Relaxed structures from a DFT study of vanadium on Mo's site in free-standing monolayer 2H-MoTe2

They can include metastable forms and reference structures, such as a clean host or a free molecule. Learned potentials proposed many of the starting structures, and made any amorphous part.

A slab (Mo35Te72V, charge +2, net moment 3 μB), relaxed in r2SCAN+rVV10:
108
Lattice="21.2375 0 0 -10.6187 18.3922 0 0 0 20" pbc="T T F"
Te 3.543 2.046 8.185
Te 7.082 2.045 8.203
Te 10.621 2.048 8.187
Te 14.159 2.045 8.204
Te 17.7 2.044 8.193
Te -1.771 5.129 8.175
Te 1.778 5.128 8.179
Te 5.313 5.111 8.203
Te 8.852 5.111 8.198
Te 12.39 5.111 8.196
Te 15.929 5.111 8.198
Te -3.541 8.177 8.197
Te 0.004 8.175 8.208
Te 3.548 8.178 8.201
Te 7.084 8.175 8.188
Te 10.621 8.176 8.197
Te 14.157 8.175 8.185
Te -5.309 11.238 8.199
Te -1.765 11.243 8.192
Te 1.772 11.243 8.194
Te 5.314 11.237 8.204
Te 8.851 11.241 8.207
Te 12.391 11.241 8.2
Te -7.064 14.294 8.177
Te -3.538 14.309 8.209
Te 0.004 14.305 8.194
Te 3.544 14.307 8.216
Te 7.066 14.293 8.183
Te 10.62 14.307 8.194
Te -5.29 17.368 8.181
Te -1.763 17.375 8.201
Te 1.769 17.376 8.203
Te 5.292 17.365 8.181
Te 0.004 2.054 8.253
Te -8.839 17.368 8.252
Te 8.842 17.365 8.258
V 0.006 0.002 10.006
Mo 3.61 0.018 10.001
Mo 10.621 0.018 9.997
Mo 17.625 0.008 10.004
Mo -1.808 3.127 9.999
Mo 1.821 3.12 10
Mo 5.298 3.059 9.997
Mo 8.859 3.062 9.995
Mo 12.382 3.064 9.994
Mo 15.939 3.065 9.997
Mo -3.529 6.125 9.994
Mo 0.001 6.108 9.996
Mo 3.534 6.127 9.997
Mo 7.081 6.141 9.995
Mo 10.623 6.133 9.992
Mo 14.162 6.14 9.992
Mo -1.774 9.204 9.993
Mo 1.78 9.205 9.996
Mo 5.327 9.19 9.998
Mo 8.844 9.191 9.996
Mo 12.398 9.196 9.993
Mo 15.917 9.19 9.992
Mo -7.08 12.274 9.996
Mo -3.535 12.255 9.994
Mo 0.003 12.263 9.996
Mo 3.54 12.251 10
Mo 7.08 12.274 10.002
Mo 10.625 12.274 10
Mo -5.329 15.339 9.998
Mo -1.757 15.331 9.996
Mo 1.762 15.332 9.999
Mo 5.334 15.342 10.004
Mo 8.821 15.259 10.005
Mo 12.421 15.264 10.002
Mo -3.546 18.389 9.997
Mo 3.551 18.388 10
Te 3.545 2.048 11.814
Te 7.084 2.047 11.79
Te 10.621 2.05 11.804
Te 14.157 2.049 11.79
Te 17.697 2.049 11.808
Te 0.004 2.058 11.751
Te -1.774 5.134 11.818
Te 1.777 5.131 11.816
Te 5.315 5.112 11.79
Te 8.854 5.112 11.789
Te 12.391 5.113 11.79
Te 15.928 5.115 11.79
Te -3.543 8.178 11.788
Te 0.002 8.176 11.782
Te 3.547 8.178 11.792
Te 7.086 8.173 11.805
Te 10.623 8.174 11.79
Te 14.158 8.174 11.799
Te -5.308 11.235 11.788
Te -1.767 11.241 11.796
Te 1.769 11.241 11.8
Te 5.312 11.234 11.796
Te 8.852 11.236 11.792
Te 12.394 11.237 11.792
Te -7.06 14.29 11.82
Te -3.537 14.306 11.783
Te 0.001 14.304 11.8
Te 3.54 14.306 11.787
Te 7.065 14.29 11.825
Te 10.623 14.303 11.811
Te -8.836 17.368 11.753
Te -5.287 17.367 11.816
Te -1.763 17.375 11.793
Te 1.767 17.377 11.795
Te 5.288 17.367 11.825
Te 8.841 17.366 11.753

A slab (Mo35Te72V, charge +2, net moment 1 μB), relaxed in r2SCAN+rVV10:
108
Lattice="21.2375 0 0 -10.6187 18.3922 0 0 0 20" pbc="T T F"
Te 0.01 2.041 8.23
Te 7.087 2.047 8.208
Te 10.623 2.046 8.195
Te 14.16 2.043 8.207
Te 17.703 2.047 8.201
Te 3.553 2.052 8.176
Te -1.769 5.125 8.174
Te 1.778 5.116 8.2
Te 5.316 5.115 8.208
Te 8.854 5.112 8.201
Te 12.392 5.112 8.205
Te 15.931 5.111 8.2
Te -3.539 8.175 8.209
Te 0.006 8.174 8.211
Te 3.544 8.181 8.199
Te 7.083 8.177 8.195
Te 10.623 8.177 8.205
Te 14.158 8.174 8.193
Te -5.309 11.24 8.209
Te -1.767 11.241 8.197
Te 1.769 11.243 8.2
Te 5.313 11.237 8.205
Te 8.848 11.242 8.207
Te 12.392 11.242 8.2
Te -7.065 14.299 8.173
Te -3.538 14.311 8.211
Te 0.002 14.304 8.2
Te 3.541 14.306 8.217
Te 7.061 14.293 8.172
Te 10.624 14.309 8.2
Te -8.848 17.381 8.229
Te -5.301 17.375 8.199
Te -1.763 17.371 8.198
Te 1.768 17.376 8.206
Te 5.29 17.361 8.173
Te 8.845 17.369 8.259
V 0.033 0.021 9.996
Mo 3.573 0.039 9.997
Mo 10.616 0.01 10.001
Mo -1.782 3.122 9.997
Mo 1.82 3.076 9.998
Mo 5.3 3.061 9.999
Mo 8.864 3.068 10.001
Mo 12.385 3.063 10.001
Mo 15.934 3.069 9.999
Mo -3.526 6.116 10
Mo -0.012 6.112 9.999
Mo 3.542 6.143 10
Mo 7.089 6.143 10.001
Mo 10.62 6.132 10.001
Mo 14.168 6.139 10
Mo -1.767 9.205 10.001
Mo 1.781 9.204 10.001
Mo 5.316 9.19 10.001
Mo 8.845 9.195 10.001
Mo 12.4 9.201 10
Mo 15.914 9.189 10
Mo -7.085 12.281 9.999
Mo -3.53 12.261 10
Mo -0.002 12.261 10.002
Mo 3.542 12.251 10.002
Mo 7.078 12.282 10.001
Mo 10.625 12.266 9.999
Mo -8.807 15.288 9.997
Mo -5.332 15.327 9.999
Mo -1.758 15.333 10.001
Mo 1.762 15.334 10.002
Mo 5.333 15.341 10.001
Mo 8.808 15.259 9.998
Mo -3.528 18.388 10
Mo 3.556 18.382 10.001
Mo 6.999 18.39 9.998
Te 8.846 17.369 11.736
Te 0.01 2.04 11.763
Te 7.086 2.047 11.792
Te 10.623 2.046 11.807
Te 14.16 2.043 11.794
Te 17.704 2.047 11.796
Te 3.552 2.051 11.82
Te -1.769 5.123 11.823
Te 1.777 5.114 11.798
Te 5.316 5.114 11.792
Te 8.854 5.112 11.8
Te 12.393 5.112 11.795
Te 15.932 5.111 11.799
Te -3.54 8.174 11.791
Te 0.005 8.172 11.79
Te 3.544 8.18 11.803
Te 7.083 8.177 11.806
Te 10.623 8.177 11.795
Te 14.158 8.174 11.807
Te -5.31 11.24 11.791
Te -1.768 11.241 11.805
Te 1.769 11.242 11.803
Te 5.314 11.237 11.798
Te 8.85 11.242 11.793
Te 12.392 11.242 11.799
Te -7.067 14.299 11.823
Te -3.539 14.311 11.789
Te 0.001 14.304 11.803
Te 3.542 14.307 11.787
Te 7.063 14.294 11.827
Te 10.625 14.31 11.796
Te -8.849 17.381 11.763
Te -5.302 17.375 11.798
Te -1.764 17.372 11.803
Te 1.769 17.376 11.797
Te 5.292 17.362 11.828

A slab (Mo35Te72V, net moment 1 μB), relaxed in r2SCAN+rVV10:
108
Lattice="21.2375 0 0 -10.6187 18.3922 0 0 0 20" pbc="T T F"
Te 0.011 2.028 8.244
Te 3.552 2.047 8.191
Te 7.086 2.042 8.206
Te 10.621 2.042 8.205
Te 14.163 2.039 8.206
Te 17.71 2.037 8.218
Te -1.765 5.125 8.178
Te 1.774 5.115 8.201
Te 5.311 5.11 8.212
Te 8.852 5.109 8.206
Te 12.393 5.106 8.212
Te 15.934 5.107 8.206
Te -3.537 8.173 8.212
Te 0.004 8.175 8.212
Te 3.543 8.179 8.202
Te 7.081 8.174 8.209
Te 10.621 8.172 8.207
Te 14.161 8.174 8.204
Te -5.307 11.24 8.206
Te -1.769 11.242 8.205
Te 1.77 11.24 8.21
Te 5.308 11.236 8.204
Te 8.849 11.238 8.214
Te 12.393 11.234 8.207
Te -7.087 14.308 8.209
Te -3.541 14.306 8.208
Te -0.001 14.304 8.206
Te 3.542 14.302 8.214
Te 7.076 14.299 8.204
Te 10.622 14.293 8.193
Te -8.874 17.384 8.21
Te -5.316 17.375 8.208
Te -1.769 17.369 8.206
Te 1.772 17.369 8.213
Te 5.298 17.358 8.18
Te 8.867 17.369 8.245
Mo 3.536 0.019 9.998
Mo 7.083 0 10.001
Mo 10.618 0.002 10.002
Mo -1.77 3.126 9.998
Mo 1.817 3.083 9.998
Mo 5.314 3.057 10
Mo 8.855 3.066 10.002
Mo 12.392 3.055 10.002
Mo 15.928 3.065 10
Mo -3.524 6.118 10
Mo -0.009 6.12 10
Mo 3.536 6.144 10.001
Mo 7.085 6.131 10.002
Mo 10.62 6.13 10.002
Mo 14.169 6.133 10.001
Mo -1.767 9.202 10.002
Mo 1.777 9.196 10.003
Mo 5.309 9.197 10.003
Mo 8.852 9.192 10.003
Mo 12.391 9.19 10.002
Mo 15.926 9.196 10.002
Mo -7.077 12.258 10.001
Mo -3.538 12.26 10.002
Mo -0.001 12.262 10.003
Mo 3.544 12.256 10.004
Mo 7.067 12.258 10.003
Mo 10.628 12.262 10.002
Mo -5.313 15.329 10
Mo -1.768 15.326 10.002
Mo 1.766 15.322 10.003
Mo 5.314 15.34 10.002
Mo 8.858 15.279 10
Mo 12.37 15.32 9.999
V -10.584 18.372 9.998
Mo 3.558 18.386 10.002
Mo 7.027 18.363 9.999
Te 0.011 2.028 11.752
Te 3.55 2.046 11.806
Te 7.085 2.042 11.796
Te 10.621 2.042 11.799
Te 14.164 2.039 11.796
Te 17.711 2.037 11.78
Te -1.764 5.123 11.821
Te 1.774 5.113 11.798
Te 5.31 5.109 11.79
Te 8.852 5.108 11.798
Te 12.394 5.106 11.791
Te 15.935 5.106 11.795
Te -3.538 8.172 11.79
Te 0.003 8.172 11.791
Te 3.542 8.177 11.802
Te 7.081 8.173 11.797
Te 10.621 8.172 11.798
Te 14.161 8.173 11.799
Te -5.308 11.24 11.797
Te -1.77 11.241 11.8
Te 1.77 11.239 11.797
Te 5.308 11.236 11.803
Te 8.85 11.239 11.791
Te 12.393 11.235 11.796
Te -7.087 14.309 11.792
Te -3.543 14.307 11.795
Te -0.002 14.304 11.8
Te 3.542 14.303 11.793
Te 7.078 14.3 11.8
Te 10.623 14.295 11.808
Te -8.874 17.385 11.787
Te -5.317 17.376 11.791
Te -1.77 17.369 11.797
Te 1.772 17.37 11.792
Te 5.3 17.36 11.822
Te 8.868 17.371 11.753

A slab (Mo35Te72V, net moment 3 μB), relaxed in r2SCAN+rVV10:
108
Lattice="21.2375 0 0 -10.6187 18.3922 0 0 0 20" pbc="T T F"
Te 3.552 2.038 8.188
Te 7.085 2.042 8.21
Te 10.616 2.045 8.205
Te 14.15 2.04 8.208
Te 17.689 2.056 8.208
Te -1.775 5.147 8.166
Te 1.771 5.099 8.209
Te 5.309 5.109 8.212
Te 8.849 5.112 8.202
Te 12.387 5.111 8.207
Te 15.926 5.118 8.211
Te -3.539 8.182 8.206
Te 0.007 8.173 8.215
Te 3.544 8.175 8.199
Te 7.08 8.175 8.203
Te 10.618 8.18 8.21
Te 14.157 8.178 8.199
Te -5.3 11.236 8.209
Te -1.761 11.239 8.199
Te 1.773 11.238 8.202
Te 5.314 11.239 8.208
Te 12.393 11.244 8.205
Te 8.85 11.25 8.207
Te -7.041 14.282 8.176
Te -3.525 14.302 8.209
Te 0.005 14.3 8.203
Te 3.542 14.305 8.216
Te 7.063 14.304 8.178
Te 10.632 14.324 8.218
Te -8.784 17.343 8.189
Te -5.279 17.366 8.206
Te -1.757 17.365 8.196
Te 1.759 17.369 8.203
Te 5.264 17.357 8.16
Te -0.022 2.026 8.26
Te 8.84 17.403 8.287
Mo 3.59 0.014 10
Mo 10.615 -0.001 10
Mo 17.545 0.003 10
Mo 1.817 3.061 10
Mo 5.306 3.057 10
Mo 8.852 3.072 10
Mo 12.384 3.064 10
Mo 15.914 3.071 10
Mo -1.823 3.173 10
Mo -3.525 6.138 10
Mo -0.017 6.116 10
Mo 3.536 6.144 10
Mo 7.085 6.135 10
Mo 10.616 6.132 10
Mo 14.155 6.143 10
Mo -1.768 9.205 10
Mo 1.784 9.199 10
Mo 5.312 9.193 10
Mo 8.843 9.205 10
Mo 12.397 9.202 10
Mo 15.923 9.193 10
Mo -7.071 12.268 10
Mo -3.524 12.256 10
Mo 0.005 12.257 10
Mo 3.54 12.254 10
Mo 7.079 12.282 10
Mo 10.626 12.266 10
Mo -8.765 15.28 10
Mo -5.308 15.313 10
Mo -1.756 15.33 10
Mo 1.765 15.329 10
Mo 5.324 15.344 10
Mo 8.798 15.272 10
V -10.447 18.338 10
Mo -3.509 18.381 10
Mo 3.533 18.375 10
Te -0.022 2.027 11.74
Te 8.84 17.403 11.713
Te 3.552 2.038 11.812
Te 7.085 2.042 11.79
Te 10.616 2.045 11.795
Te 14.15 2.04 11.792
Te 17.689 2.056 11.792
Te -1.775 5.147 11.834
Te 1.771 5.099 11.791
Te 5.309 5.109 11.788
Te 8.849 5.112 11.798
Te 12.387 5.111 11.793
Te 15.926 5.118 11.789
Te -3.539 8.182 11.794
Te 0.007 8.173 11.785
Te 3.544 8.175 11.801
Te 7.08 8.175 11.797
Te 10.618 8.18 11.79
Te 14.157 8.178 11.801
Te -5.3 11.236 11.791
Te -1.761 11.239 11.801
Te 1.773 11.238 11.798
Te 5.314 11.239 11.792
Te 12.393 11.244 11.795
Te 8.85 11.25 11.792
Te -7.041 14.282 11.824
Te -3.525 14.302 11.791
Te 0.005 14.3 11.796
Te 3.542 14.305 11.784
Te 7.063 14.304 11.822
Te 10.632 14.324 11.781
Te -8.784 17.343 11.811
Te -5.279 17.366 11.794
Te -1.757 17.365 11.804
Te 1.759 17.369 11.797
Te 5.264 17.357 11.84

A slab (Mo35Te72V, charge +1, net moment 2 μB), relaxed in r2SCAN+rVV10:
108
Lattice="21.2375 0 0 -10.6187 18.3922 0 0 0 20" pbc="T T F"
Te 0.007 2.034 8.226
Te 7.088 2.046 8.207
Te 10.621 2.046 8.201
Te 14.16 2.042 8.204
Te 17.702 2.046 8.201
Te 3.555 2.052 8.189
Te -1.766 5.119 8.185
Te 1.778 5.112 8.203
Te 5.316 5.115 8.207
Te 8.853 5.111 8.198
Te 12.391 5.11 8.208
Te 15.93 5.109 8.206
Te -3.539 8.174 8.21
Te 0.004 8.173 8.211
Te 3.544 8.178 8.198
Te 7.082 8.174 8.201
Te 10.621 8.175 8.207
Te 14.159 8.174 8.194
Te -5.309 11.24 8.209
Te -1.767 11.241 8.198
Te 1.77 11.24 8.204
Te 5.311 11.237 8.207
Te 8.849 11.241 8.203
Te 12.39 11.24 8.206
Te -7.068 14.302 8.184
Te -3.538 14.308 8.211
Te 0.001 14.304 8.203
Te 3.541 14.305 8.211
Te 7.064 14.293 8.181
Te 10.623 14.307 8.201
Te -8.853 17.381 8.226
Te -5.303 17.376 8.202
Te -1.764 17.371 8.197
Te 1.769 17.373 8.207
Te 5.293 17.363 8.182
Te 8.853 17.372 8.259
V 0.039 0.022 9.998
Mo 3.562 0.027 9.999
Mo 10.616 0.005 10
Mo 17.63 0.001 10
Mo -1.784 3.104 10
Mo 1.805 3.07 9.999
Mo 5.312 3.067 9.999
Mo 8.858 3.073 10
Mo 12.392 3.06 10
Mo 15.933 3.061 10
Mo -3.528 6.119 10
Mo -0.005 6.118 10
Mo 3.543 6.144 10
Mo 7.091 6.134 10
Mo 10.617 6.129 10
Mo 14.163 6.141 10
Mo -1.768 9.205 10
Mo 1.78 9.197 10
Mo 5.312 9.191 10
Mo 8.846 9.201 10
Mo 12.4 9.194 10
Mo 15.917 9.19 10
Mo -7.082 12.277 10
Mo -3.531 12.258 10
Mo -0.002 12.26 10.001
Mo 3.54 12.258 10.001
Mo 7.082 12.273 10
Mo 10.617 12.266 10
Mo -8.821 15.294 9.999
Mo -5.324 15.329 9.999
Mo -1.763 15.335 10
Mo 1.768 15.328 10
Mo 5.325 15.335 10
Mo 8.816 15.267 9.999
Mo -3.526 18.387 9.999
Mo 3.551 18.388 10
Te 8.853 17.372 11.74
Te 0.008 2.033 11.771
Te 7.088 2.046 11.791
Te 10.62 2.046 11.799
Te 14.16 2.042 11.796
Te 17.702 2.046 11.799
Te 3.554 2.052 11.809
Te -1.766 5.119 11.815
Te 1.778 5.111 11.796
Te 5.316 5.115 11.792
Te 8.853 5.111 11.801
Te 12.391 5.11 11.792
Te 15.929 5.109 11.794
Te -3.539 8.174 11.791
Te 0.004 8.173 11.79
Te 3.544 8.178 11.802
Te 7.082 8.174 11.798
Te 10.621 8.175 11.792
Te 14.159 8.174 11.806
Te -5.31 11.24 11.791
Te -1.768 11.241 11.803
Te 1.77 11.24 11.797
Te 5.312 11.237 11.794
Te 8.849 11.241 11.797
Te 12.39 11.24 11.793
Te -7.068 14.302 11.815
Te -3.539 14.309 11.789
Te 0 14.304 11.797
Te 3.541 14.305 11.79
Te 7.065 14.293 11.819
Te 10.623 14.307 11.798
Te -8.853 17.381 11.771
Te -5.303 17.376 11.796
Te -1.764 17.371 11.802
Te 1.768 17.373 11.793
Te 5.293 17.363 11.819

A slab (Mo35Te72V, charge +1), relaxed in r2SCAN+rVV10:
108
Lattice="21.2375 0 0 -10.6187 18.3922 0 0 0 20" pbc="T T F"
Te 3.555 2.046 8.185
Te 7.092 2.043 8.2
Te 10.622 2.041 8.202
Te 14.163 2.04 8.203
Te 17.707 2.038 8.211
Te -1.763 5.12 8.173
Te 1.777 5.11 8.201
Te 5.313 5.107 8.214
Te 8.856 5.109 8.201
Te 12.396 5.105 8.21
Te 15.935 5.106 8.205
Te -3.534 8.169 8.212
Te 0.004 8.169 8.212
Te 3.545 8.178 8.196
Te 7.084 8.173 8.206
Te 10.622 8.168 8.201
Te 14.162 8.174 8.202
Te -5.305 11.237 8.204
Te -1.767 11.241 8.202
Te 1.774 11.238 8.208
Te 5.309 11.234 8.197
Te 8.853 11.237 8.212
Te 12.395 11.23 8.202
Te -7.087 14.307 8.214
Te -3.535 14.303 8.202
Te 0 14.301 8.202
Te 3.545 14.304 8.209
Te 7.084 14.3 8.206
Te 10.624 14.291 8.182
Te -8.868 17.382 8.199
Te -5.314 17.376 8.212
Te -1.766 17.368 8.204
Te 1.777 17.369 8.212
Te 5.302 17.36 8.175
Te 8.875 17.378 8.245
Te 0.009 2.017 8.25
Mo 3.523 0.022 9.998
Mo 7.088 0.006 10
Mo 10.621 0.001 10.001
Mo 5.317 3.046 9.999
Mo -1.781 3.126 9.999
Mo 1.822 3.073 9.998
Mo 8.856 3.07 10.001
Mo 12.392 3.053 10.001
Mo 15.931 3.061 10
Mo -3.52 6.11 10.001
Mo -0.01 6.109 10
Mo 3.537 6.147 10
Mo 7.09 6.128 10.001
Mo 10.623 6.128 10.001
Mo 14.17 6.135 10.002
Mo -5.309 9.193 10.002
Mo -1.766 9.204 10.002
Mo 1.781 9.19 10.001
Mo 5.31 9.196 10.001
Mo 8.858 9.19 10.001
Mo 12.388 9.187 10.001
Mo -3.537 12.26 10.001
Mo 0.001 12.261 10.002
Mo 3.551 12.258 10.001
Mo 7.067 12.253 10
Mo 10.636 12.266 10
Mo 14.159 12.251 10.001
Mo -5.3 15.323 10
Mo -1.767 15.325 10.001
Mo 1.767 15.318 10.001
Mo 5.318 15.345 10
Mo 8.877 15.286 9.998
Mo 12.355 15.332 9.998
V -10.567 18.357 9.996
Mo 3.567 18.389 10.001
Mo 7.026 18.37 9.998
Te 0.009 2.015 11.745
Te 8.877 17.379 11.75
Te 3.554 2.045 11.812
Te 7.091 2.043 11.8
Te 10.621 2.041 11.8
Te 14.164 2.04 11.799
Te 17.708 2.038 11.787
Te -1.763 5.119 11.827
Te 1.777 5.108 11.798
Te 5.313 5.106 11.786
Te 8.855 5.109 11.801
Te 12.396 5.105 11.793
Te 15.935 5.105 11.797
Te -3.534 8.168 11.791
Te 0.005 8.168 11.79
Te 3.545 8.177 11.805
Te 7.084 8.173 11.795
Te 10.622 8.168 11.801
Te 14.162 8.174 11.801
Te -5.306 11.238 11.799
Te -1.768 11.242 11.801
Te 1.775 11.238 11.794
Te 5.31 11.234 11.805
Te 8.853 11.238 11.789
Te 12.395 11.23 11.799
Te -7.088 14.309 11.784
Te -3.536 14.304 11.8
Te 0 14.302 11.801
Te 3.546 14.304 11.792
Te 7.086 14.302 11.793
Te 10.624 14.292 11.815
Te -8.869 17.383 11.795
Te -5.315 17.376 11.786
Te -1.767 17.369 11.798
Te 1.778 17.369 11.79
Te 5.304 17.36 11.825

A slab (Mo35Te72V, charge +1, net moment 4 μB), relaxed in r2SCAN+rVV10:
108
Lattice="21.2375 0 0 -10.6187 18.3922 0 0 0 20" pbc="T T F"
Te 3.54 2.034 8.206
Te 7.083 2.042 8.205
Te 10.617 2.049 8.197
Te 14.146 2.044 8.211
Te 17.678 2.056 8.202
Te 1.768 5.125 8.176
Te 5.307 5.109 8.207
Te 8.847 5.111 8.208
Te 12.385 5.113 8.203
Te 15.923 5.123 8.208
Te -1.782 5.155 8.161
Te -3.544 8.185 8.201
Te 0.003 8.173 8.218
Te 3.546 8.173 8.207
Te 7.082 8.174 8.195
Te 10.617 8.178 8.207
Te 14.154 8.176 8.198
Te -5.3 11.231 8.203
Te -1.76 11.239 8.2
Te 1.773 11.24 8.197
Te 5.315 11.238 8.206
Te 8.85 11.245 8.209
Te 12.394 11.239 8.204
Te -7.037 14.272 8.175
Te -3.526 14.299 8.212
Te 0.007 14.3 8.199
Te 3.543 14.306 8.219
Te 7.066 14.302 8.177
Te 10.63 14.313 8.207
Te -8.774 17.33 8.214
Te -5.259 17.354 8.175
Te -1.756 17.37 8.204
Te 1.76 17.372 8.201
Te 5.266 17.361 8.162
Te -0.027 2.049 8.277
Te 8.833 17.394 8.276
Mo 10.621 0.012 10
Mo 17.555 0.011 10
Mo 1.808 3.136 10
Mo 5.309 3.059 10
Mo 8.851 3.061 10
Mo 12.375 3.068 10
Mo 15.916 3.077 10
Mo 19.388 3.19 10
Mo -3.528 6.145 10
Mo -0.006 6.102 10
Mo 3.524 6.121 10
Mo 7.074 6.14 10
Mo 10.619 6.134 10
Mo 14.152 6.142 10
Mo -1.777 9.203 10
Mo 1.781 9.205 10
Mo 5.324 9.19 10
Mo 8.84 9.196 10
Mo 12.394 9.2 10
Mo 15.921 9.192 10
Mo 3.54 12.249 10
Mo -7.067 12.263 10
Mo -3.529 12.25 10
Mo 0.008 12.259 10
Mo 7.079 12.282 10
Mo 10.628 12.268 10
Mo -8.771 15.249 10
Mo -5.312 15.33 10
Mo -1.753 15.326 10
Mo 1.761 15.332 10
Mo 5.333 15.35 10
Mo 8.811 15.262 10
V -10.495 18.324 10
Mo -6.972 18.368 10
Mo -3.533 18.383 10
Mo 3.535 18.376 10
Te -0.027 2.049 11.724
Te 8.833 17.394 11.725
Te 3.54 2.034 11.794
Te 7.083 2.042 11.795
Te 10.617 2.048 11.803
Te 14.146 2.044 11.79
Te 17.678 2.056 11.799
Te 1.768 5.125 11.824
Te 5.307 5.109 11.792
Te 8.847 5.111 11.792
Te 12.385 5.113 11.797
Te 15.923 5.123 11.792
Te -1.781 5.155 11.839
Te -3.544 8.185 11.799
Te 0.003 8.173 11.781
Te 3.546 8.173 11.793
Te 7.082 8.174 11.806
Te 10.617 8.178 11.794
Te 14.154 8.176 11.802
Te -5.3 11.231 11.797
Te -1.76 11.239 11.8
Te 1.773 11.239 11.803
Te 5.315 11.238 11.794
Te 8.85 11.245 11.791
Te 12.395 11.239 11.796
Te -7.037 14.272 11.825
Te -3.526 14.299 11.788
Te 0.007 14.3 11.801
Te 3.543 14.306 11.781
Te 7.066 14.302 11.823
Te 10.63 14.313 11.793
Te -8.774 17.33 11.786
Te -5.259 17.354 11.825
Te -1.756 17.37 11.796
Te 1.76 17.372 11.799
Te 5.266 17.361 11.838

A slab (Mo35Te72V, charge +1, net moment 2 μB), relaxed in HSE06:
108
Lattice="21.0747 0 0 -10.5374 18.2512 0 0 0 20" pbc="T T F"
Te 0.01 2.034 8.238
Te 3.529 2.038 8.197
Te 7.033 2.03 8.215
Te 10.537 2.031 8.207
Te 14.048 2.026 8.212
Te 17.562 2.028 8.219
Te -1.756 5.088 8.185
Te 1.765 5.083 8.207
Te 5.274 5.076 8.215
Te 8.786 5.072 8.208
Te 12.295 5.07 8.215
Te 15.806 5.073 8.21
Te -3.514 8.111 8.217
Te 0.003 8.111 8.219
Te 3.517 8.117 8.206
Te 7.028 8.11 8.208
Te 10.539 8.113 8.215
Te 14.049 8.111 8.203
Te 5.267 11.147 8.213
Te -5.27 11.152 8.217
Te -1.756 11.154 8.206
Te 1.754 11.153 8.21
Te 8.778 11.153 8.212
Te 12.296 11.152 8.21
Te -7.009 14.186 8.185
Te -3.512 14.198 8.219
Te -0.002 14.194 8.21
Te 3.509 14.194 8.22
Te 6.996 14.174 8.18
Te 10.537 14.195 8.219
Te -8.771 17.243 8.238
Te -5.254 17.238 8.207
Te -1.749 17.238 8.206
Te 1.75 17.239 8.213
Te 5.236 17.223 8.18
Te 8.756 17.222 8.261
V 0.016 0.008 10.001
Mo 3.553 0.026 10
Mo 10.535 0.007 10
Mo 5.27 3.043 10
Mo 8.789 3.048 10
Mo 12.294 3.036 10
Mo 15.802 3.047 10
Mo -1.766 3.103 10.001
Mo 1.799 3.065 10
Mo -3.502 6.07 10
Mo -0.009 6.07 10
Mo 3.515 6.099 10
Mo 7.034 6.087 10
Mo 10.537 6.084 10
Mo 14.055 6.091 10
Mo -1.757 9.132 10
Mo 1.765 9.127 10
Mo 5.274 9.12 10
Mo 8.776 9.129 10
Mo 12.303 9.126 10
Mo 15.794 9.119 10
Mo -7.031 12.184 10
Mo -3.508 12.164 10
Mo -0.003 12.166 10
Mo 3.512 12.16 10
Mo 7.02 12.179 10
Mo 10.54 12.162 10
Mo 8.719 15.136 10
Mo -8.734 15.17 10
Mo -5.286 15.208 10
Mo -1.75 15.217 10
Mo 1.749 15.212 10
Mo 5.284 15.218 10
Mo -3.498 18.246 10
Mo 3.52 18.241 10
Mo 6.931 18.233 10
Te 8.755 17.222 11.74
Te 0.011 2.034 11.763
Te 3.529 2.038 11.804
Te 7.033 2.03 11.785
Te 10.537 2.031 11.792
Te 14.048 2.025 11.788
Te 17.562 2.028 11.782
Te -1.756 5.089 11.816
Te 1.765 5.083 11.793
Te 5.275 5.076 11.785
Te 8.786 5.072 11.792
Te 12.295 5.07 11.785
Te 15.806 5.073 11.79
Te -3.514 8.111 11.783
Te 0.003 8.112 11.782
Te 3.517 8.117 11.794
Te 7.028 8.11 11.792
Te 10.538 8.113 11.785
Te 14.049 8.111 11.797
Te 5.267 11.147 11.787
Te -5.27 11.152 11.783
Te -1.756 11.154 11.794
Te 1.754 11.153 11.79
Te 8.778 11.153 11.787
Te 12.296 11.152 11.79
Te -7.009 14.186 11.816
Te -3.511 14.198 11.781
Te -0.002 14.194 11.79
Te 3.509 14.194 11.779
Te 6.996 14.174 11.82
Te 10.537 14.195 11.782
Te -8.771 17.243 11.763
Te -5.253 17.238 11.793
Te -1.749 17.238 11.794
Te 1.75 17.239 11.787
Te 5.236 17.223 11.82
